Relaxed point defects in RuC4O4 (Ibam)

Each is one defect in a periodic cell, named by the atoms that it adds and removes. Nearby atoms may have rearranged, and its site needn't be the most stable one. Unless it was free, the lattice is the bulk crystal's, which may come from another functional.

Li in place of one Ru atom (C40LiO40Ru9, atomic moments summing to 0.7 μB), loosely relaxed in HSE06:
90
Lattice="-3.384 6.9877 -8.5893 -3.384 -6.9877 -8.5893 -10.152 6.9877 2.8631" pbc="T T T"
C -5.965 -1.752 -14.314
C -7.595 1.755 -14.302
O -8.065 2.799 -14.336
O -11.318 4.16 -14.336
O -14.002 5.492 -14.347
C -15.008 6.009 -14.327
Ru -6.784 -0.002 -14.247
O -12.229 2.8 -11.461
O -5.501 2.789 -11.462
O -8.847 4.202 -11.459
C -9.328 5.24 -11.455
O -12.908 5.637 -11.491
C -11.882 6.144 -11.475
C -15.196 7.82 -11.451
O -14.164 8.317 -11.487
O -4.664 -4.2 -11.416
C -7.597 -1.76 -11.43
C -5.05 -0.849 -11.444
Ru -6.785 -0.006 -11.402
C -8.518 0.84 -11.424
O -9.542 1.352 -11.443
C -5.971 1.747 -11.436
O -5.454 -2.777 -8.599
C -5.937 -1.74 -8.582
O -9.52 -1.328 -8.602
C -8.492 -0.827 -8.582
Ru -6.754 0.005 -8.559
C -11.778 0.837 -8.59
C -5.018 0.835 -8.576
O -10.753 1.349 -8.55
O -3.987 1.331 -8.584
C -7.568 1.76 -8.569
O -8.045 2.799 -8.578
O -4.889 4.035 -8.614
O -11.475 4.187 -8.609
C -4.338 5.022 -8.601
C -11.005 5.229 -8.609
O -14.179 5.627 -8.613
O -7.428 5.687 -8.59
C -8.464 6.175 -8.597
Ru -10.207 6.986 -8.609
C -11.946 7.82 -8.606
O -12.971 8.328 -8.606
C -9.423 8.752 -8.587
O -6.158 5.628 -5.767
Ru -10.164 6.973 -5.763
C -7.486 -1.775 -5.731
O -3.941 -1.343 -5.708
C -4.966 -0.835 -5.709
Ru -6.709 -0.004 -5.713
C -8.451 0.807 -5.717
O -9.488 1.291 -5.721
O -2.738 1.358 -5.709
C -5.91 1.751 -5.713
C -12.568 1.957 -5.719
O -5.439 2.794 -5.718
O -12.024 2.948 -5.712
O -8.875 4.178 -5.738
C -9.352 5.218 -5.748
O -12.933 5.649 -5.738
C -11.901 6.145 -5.746
C -5.134 6.142 -5.727
C -8.426 7.806 -5.745
O -7.396 8.306 -5.731
C -10.98 8.719 -5.736
O -11.464 9.756 -5.718
C -1.718 -0.836 -2.864
Ru -6.767 -0.001 -2.867
C -5.034 0.845 -2.851
C -7.585 1.747 -2.862
O -8.067 2.785 -2.855
O -11.417 4.196 -2.856
O -4.687 4.187 -2.862
C -10.947 5.238 -2.882
O -7.373 5.636 -2.881
C -8.397 6.146 -2.897
Ru -10.132 6.989 -2.918
C -11.867 7.834 -2.876
C -9.319 8.746 -2.892
O -12.25 11.186 -2.902
O -2.751 -1.332 -2.826
O -4.008 1.352 -2.84
Ru -10.129 6.986 -0.08
C -1.895 0.965 0.002
O -2.904 1.475 0.007
O -5.588 2.815 0.017
O -8.855 4.181 0.016
C -9.325 5.226 -0.016
C -10.95 8.736 -0.003
Li -10.143 6.983 2.857

Li in place of one Ru atom (C40LiO40Ru9, charge -1), relaxed in HSE06:
90
Lattice="-3.384 6.9877 -8.5893 -3.384 -6.9877 -8.5893 -10.152 6.9877 2.8631" pbc="T T T"
O -8.032 2.801 -14.482
O -11.297 4.165 -14.351
O -13.952 5.508 -14.361
C -5.985 -1.718 -14.347
C -7.567 1.758 -14.337
C -14.971 5.994 -14.333
Li -16.914 6.983 -14.306
Ru -6.777 0.016 -14.134
O -14.163 8.292 -11.612
O -9.537 1.357 -11.475
O -5.515 2.79 -11.517
O -8.836 4.207 -11.47
C -9.319 5.244 -11.459
O -12.894 5.614 -11.5
C -11.875 6.135 -11.481
C -15.199 7.808 -11.478
C -7.604 -1.743 -11.439
C -5.063 -0.848 -11.449
C -8.515 0.842 -11.411
C -5.979 1.746 -11.436
O -12.218 2.78 -11.387
O -4.63 -4.235 -11.275
Ru -6.787 -0.002 -11.311
O -14.195 5.625 -8.677
O -5.464 -2.777 -8.625
C -5.943 -1.739 -8.572
O -9.515 -1.349 -8.629
C -8.493 -0.836 -8.571
C -11.806 0.801 -8.569
C -5.021 0.831 -8.562
O -3.986 1.321 -8.603
C -7.583 1.755 -8.557
O -8.069 2.791 -8.603
O -4.909 4 -8.624
O -11.491 4.184 -8.59
C -4.347 4.98 -8.6
C -11.028 5.23 -8.614
O -7.468 5.661 -8.578
C -8.497 6.163 -8.604
Ru -10.232 6.99 -8.64
C -11.971 7.821 -8.63
O -12.996 8.331 -8.623
C -9.45 8.751 -8.595
Ru -6.758 0.006 -8.496
O -10.782 1.312 -8.439
O -6.133 5.669 -5.877
C -9.336 5.227 -5.761
C -11.896 6.15 -5.757
Ru -10.159 6.973 -5.823
C -8.426 7.813 -5.754
C -7.464 -1.77 -5.728
O -3.92 -1.345 -5.689
C -4.945 -0.835 -5.687
Ru -6.684 -0.008 -5.679
C -8.42 0.818 -5.712
O -9.45 1.316 -5.734
C -5.89 1.751 -5.713
C -12.564 1.999 -5.719
O -5.425 2.796 -5.742
O -12.009 2.982 -5.706
O -8.85 4.191 -5.713
O -12.931 5.661 -5.716
C -5.109 6.18 -5.748
O -7.404 8.325 -5.7
C -10.973 8.716 -5.746
O -11.452 9.754 -5.692
O -2.722 1.359 -5.643
Ru -10.13 6.987 -3.007
O -12.282 11.218 -3.044
Ru -6.764 0 -2.867
C -7.598 1.742 -2.856
O -4.7 4.208 -2.937
C -10.938 5.239 -2.884
C -8.402 6.144 -2.91
C -11.853 7.832 -2.871
C -9.312 8.73 -2.884
C -1.716 -0.823 -2.838
C -5.041 0.857 -2.842
O -4.022 1.377 -2.827
O -8.082 2.779 -2.844
O -11.403 4.195 -2.805
O -7.379 5.631 -2.846
O -2.754 -1.302 -2.7
Ru -10.14 6.966 -0.187
C -1.939 0.98 0.009
O -2.959 1.466 0.022
O -5.613 2.814 0.026
C -9.351 5.223 0.017
C -10.929 8.701 0.028
O -8.886 4.18 0.163

Li in place of one Ru atom (C40LiO40Ru9, charge +1), loosely relaxed in HSE06:
90
Lattice="-3.384 6.9877 -8.5893 -3.384 -6.9877 -8.5893 -10.152 6.9877 2.8631" pbc="T T T"
C -5.966 -1.903 -14.352
Ru -6.803 -0.148 -14.419
C -7.587 1.621 -14.315
O -11.421 4.179 -14.336
O -14.117 5.601 -14.301
O -8.014 2.676 -14.216
O -4.698 -4.346 -11.539
C -5.052 -0.938 -11.478
Ru -6.777 -0.07 -11.538
C -8.514 0.773 -11.455
C -5.953 1.683 -11.483
O -12.238 2.738 -11.45
O -8.904 4.132 -11.465
C -9.366 5.177 -11.458
O -12.931 5.583 -11.463
C -11.909 6.096 -11.458
C -15.225 7.696 -11.494
C -7.597 -1.823 -11.441
O -9.538 1.274 -11.397
O -5.471 2.717 -11.441
Ru -10.172 6.938 -11.449
O -14.217 8.23 -11.427
O -11.409 4.158 -8.656
O -5.388 -2.683 -8.575
C -5.902 -1.661 -8.602
O -9.515 -1.322 -8.565
C -8.492 -0.813 -8.597
Ru -6.774 0.061 -8.648
C -5.08 0.993 -8.608
O -10.866 1.271 -8.575
O -4.102 1.582 -8.576
C -7.645 1.795 -8.611
O -8.146 2.822 -8.583
O -4.549 4.484 -8.611
C -10.949 5.203 -8.608
O -14.198 5.509 -8.578
C -4.123 5.541 -8.608
O -7.368 5.721 -8.626
C -8.411 6.189 -8.595
Ru -10.176 6.974 -8.558
C -11.937 7.758 -8.566
O -12.98 8.226 -8.571
C -9.423 8.76 -8.578
C -11.867 0.721 -8.523
C -7.568 -1.767 -5.751
O -4.015 -1.447 -5.758
C -5.02 -0.903 -5.754
Ru -6.737 -0.017 -5.756
O -2.762 1.242 -5.805
O -11.824 3.318 -5.767
O -8.882 4.233 -5.774
O -12.992 5.906 -5.776
C -5.171 6.014 -5.779
C -11.606 -0.664 -5.718
Li -13.411 0.454 -5.72
C -8.454 0.855 -5.733
O -9.469 1.382 -5.72
C -5.892 1.724 -5.705
C -12.415 2.359 -5.739
O -5.395 2.753 -5.672
C -9.354 5.272 -5.73
O -6.203 5.53 -5.741
C -11.922 6.309 -5.729
Ru -10.143 7.043 -5.663
C -8.381 7.827 -5.698
O -7.34 8.301 -5.722
C -10.928 8.809 -5.699
O -11.408 9.845 -5.73
O -2.821 -1.486 -2.947
C -1.793 -0.999 -2.86
C -5.044 0.772 -2.858
O -4.008 1.256 -2.856
C -7.612 1.704 -2.856
O -8.102 2.737 -2.855
O -11.412 4.128 -2.894
C -10.943 5.169 -2.852
O -7.379 5.574 -2.89
C -11.881 7.747 -2.873
O -4.679 4.124 -2.785
C -8.399 6.086 -2.843
Ru -10.137 6.927 -2.773
C -9.325 8.688 -2.822
O -12.233 11.05 -2.837
C -1.847 1.26 0.005
O -2.947 1.523 0.009
O -5.609 2.831 -0.001
O -8.822 4.072 -0.024
C -9.335 5.089 0.041
C -11.013 8.584 0.01
Ru -10.201 6.831 0.112
